Relaxed structures: Fm-3m Ir(100) on Cmcm ScGe2(010)

2 cells of Ir(100) on 1 of ScGe2(010), with [010] along [001]; the film is strained by +0.9% and −1.4% in the plane and +0.3% along its normal. The learned potential PET-MAD placed the film on the substrate, for up to three pairs of terminations. DFT then relaxed up to 6 Å on each side of the interface, with the rest of the substrate held and the rest of the film rigid, and the same atoms of each slab alone.

The interface (Ge8Ir14Sc4), relaxed in r2SCAN+rVV10:
26
Lattice="3.7774 0 0 0 3.8681 0 0 0 40.32" pbc="T T F"
Sc 2.828 0.001 7.287
Ge 0.939 1.934 7.505
Ge 2.831 1.931 9.338
Sc 0.942 3.862 10.072
Ge 0.944 1.934 12.223
Ge 2.833 0 12.264
Sc 2.833 1.934 14.449
Ge 0.944 0 15.139
Ge 2.833 3.867 16.801
Sc 0.944 1.933 17.57
Ge 2.831 1.932 19.797
Ge 0.942 3.867 19.764
Ir 2.831 3.866 21.421
Ir 0.942 1.932 21.8
Ir 2.83 1.932 23.636
Ir 0.942 3.866 23.614
Ir 0.942 1.932 25.521
Ir 2.831 3.866 25.517
Ir 2.83 1.932 27.437
Ir 0.942 3.866 27.437
Ir 0.942 1.932 29.372
Ir 2.83 3.866 29.372
Ir 2.832 1.93 31.303
Ir 0.944 3.864 31.303
Ir 0.946 1.93 33.133
Ir 2.835 3.864 33.133

The strained slab of Fm-3m Ir(100) alone (Ir14), relaxed in r2SCAN+rVV10:
14
Lattice="3.7774 0 0 0 3.8681 0 0 0 25.6" pbc="T T F"
Ir 2.827 0 7.126
Ir 0.938 1.934 7.126
Ir 2.827 1.934 8.941
Ir 0.938 3.868 8.941
Ir 0.938 1.933 10.904
Ir 2.827 3.867 10.904
Ir 2.827 1.933 12.799
Ir 0.938 3.867 12.799
Ir 0.938 1.933 14.734
Ir 2.827 3.867 14.734
Ir 2.829 1.931 16.665
Ir 0.94 3.865 16.665
Ir 0.942 1.931 18.495
Ir 2.831 3.865 18.495

The interface (Ge8Ir14Sc4), relaxed in r2SCAN+rVV10:
26
Lattice="3.7774 0 0 0 3.8681 0 0 0 40.32" pbc="T T F"
Ge 2.838 0.009 7.273
Ge 0.943 1.933 7.265
Sc 2.832 1.933 9.541
Ge 0.945 0 10.128
Ge 2.833 0 11.844
Sc 0.944 1.934 12.534
Ge 0.944 0 14.719
Ge 2.833 1.934 14.759
Sc 2.829 0.045 16.942
Ge 0.941 1.964 17.735
Sc 0.931 3.818 19.836
Ge 2.819 1.864 20.176
Ir 2.819 3.792 21.868
Ir 0.93 1.857 21.981
Ir 2.819 1.862 23.828
Ir 0.93 3.798 23.914
Ir 0.93 1.862 25.773
Ir 2.819 3.796 25.774
Ir 2.819 1.865 27.695
Ir 0.93 3.799 27.695
Ir 0.93 1.864 29.629
Ir 2.818 3.798 29.629
Ir 2.82 1.863 31.56
Ir 0.932 3.797 31.56
Ir 0.934 1.862 33.39
Ir 2.823 3.796 33.39
